Relaxed surfaces of V6Cu7Al (C2/m)

Miller indices refer to the conventional cell with roughly a = 8.5 Å, b = 8.5 Å, c = 9.9 Å, beta = 102.3°. A slab's termination, or an adsorbate's site, needn't be the most stable one. Unless it was free, the lattice is the bulk crystal's, which may come from another functional.

A (001) slab with O added as an adsorbate (2 Al, 14 Cu, 1 O and 12 V atoms), relaxed in RPBE with the first 16 atoms held:
29
Lattice="6.0867 0 0 0.0182 6.0867 0 0 0 23.1731" pbc="T T F"
Cu 3.21 0.119 6.138
Cu 0.128 3.21 6.138
Al 5.955 5.937 6.076
Cu 2.922 2.914 6.185
Cu 1.39 1.386 7.369
Cu 4.699 1.625 7.403
Cu 4.468 4.454 7.436
Cu 1.639 4.694 7.403
V 3.074 0.042 8.946
V 2.999 2.99 8.94
V 0.052 3.074 8.946
V 6.075 6.057 8.995
V 1.533 1.528 10.34
V 4.564 1.527 10.337
V 1.541 4.559 10.337
V 4.572 4.559 10.334
V 0.064 3.047 11.75
V 2.989 3.047 11.727
V 3.105 6.085 11.706
V 6.078 6.086 11.704
Cu 4.568 1.617 13.197
Cu 4.569 4.471 13.203
Cu 1.551 1.348 13.283
Cu 1.568 4.741 13.287
Cu 0.159 3.049 14.433
Cu 2.926 3.038 14.466
Cu 3.226 0.008 14.696
Al 6.037 6.083 14.669
O 4.754 0.016 15.837

A (001) slab with O added as an adsorbate (2 Al, 14 Cu, 1 O and 12 V atoms), relaxed in RPBE with the first 16 atoms held:
29
Lattice="6.0867 0 0 0.0182 6.0867 0 0 0 23.1731" pbc="T T F"
Cu 3.21 0.119 6.138
Cu 0.128 3.21 6.138
Al 5.955 5.937 6.076
Cu 2.922 2.914 6.185
Cu 1.39 1.386 7.369
Cu 4.699 1.625 7.403
Cu 4.468 4.454 7.436
Cu 1.639 4.694 7.403
V 3.074 0.042 8.946
V 2.999 2.99 8.94
V 0.052 3.074 8.946
V 6.075 6.057 8.995
V 1.533 1.528 10.34
V 4.564 1.527 10.337
V 1.541 4.559 10.337
V 4.572 4.559 10.334
V 0.022 0.022 11.691
V 6.038 3.02 11.728
V 3.107 3.098 11.719
V 3.038 6.029 11.728
Cu 1.614 1.609 13.137
Cu 4.491 1.437 13.234
Cu 1.45 4.487 13.234
Cu 4.652 4.638 13.337
Cu 3.128 3.119 14.481
Al 0.038 0.038 14.591
Cu 2.86 0.018 14.605
Cu 0.026 2.86 14.605
O 1.049 1.046 15.569

A (001) slab with CO added as an adsorbate (2 Al, 1 C, 14 Cu, 1 O and 12 V atoms), relaxed in RPBE with the first 16 atoms held:
30
Lattice="6.0867 0 0 0.0182 6.0867 0 0 0 23.1731" pbc="T T F"
Cu 3.21 0.119 6.138
Cu 0.128 3.21 6.138
Al 5.955 5.937 6.076
Cu 2.922 2.914 6.185
Cu 1.39 1.386 7.369
Cu 4.699 1.625 7.403
Cu 4.468 4.454 7.436
Cu 1.639 4.694 7.403
V 3.074 0.042 8.946
V 2.999 2.99 8.94
V 0.052 3.074 8.946
V 6.075 6.057 8.995
V 1.533 1.528 10.34
V 4.564 1.527 10.337
V 1.541 4.559 10.337
V 4.572 4.559 10.334
V 3.068 0.029 11.739
V 0.039 3.068 11.739
V 6.089 6.071 11.673
V 3.012 3.003 11.756
Cu 4.466 4.452 13.227
Cu 1.467 1.463 13.278
Cu 4.625 1.629 13.252
Cu 1.643 4.62 13.252
Cu 3.178 0.075 14.52
Cu 0.084 3.178 14.52
Al 5.992 5.974 14.49
Cu 2.974 2.965 14.689
C 2.956 2.946 16.55
O 2.923 2.913 17.703

A (001) slab (2 Al, 14 Cu and 12 V atoms), relaxed in RPBE with the first 16 atoms held:
28
Lattice="6.0867 0 0 0.0182 6.0867 0 0 0 23.1731" pbc="T T F"
Cu 3.21 0.119 6.138
Cu 0.128 3.21 6.138
Al 5.955 5.937 6.076
Cu 2.922 2.914 6.185
Cu 1.39 1.386 7.369
Cu 4.699 1.625 7.403
Cu 4.468 4.454 7.436
Cu 1.639 4.694 7.403
V 3.074 0.042 8.946
V 2.999 2.99 8.94
V 0.052 3.074 8.946
V 6.075 6.057 8.995
V 1.533 1.528 10.34
V 4.564 1.527 10.337
V 1.541 4.559 10.337
V 4.572 4.559 10.334
V 3.073 0.033 11.725
V 3.015 3.006 11.728
V 0.042 3.073 11.725
V 6.084 6.066 11.681
Cu 4.486 4.473 13.244
Cu 1.412 1.408 13.291
Cu 4.684 1.615 13.266
Cu 1.629 4.678 13.266
Cu 3.19 0.113 14.539
Cu 2.938 2.929 14.499
Cu 0.122 3.19 14.539
Al 5.979 5.961 14.601
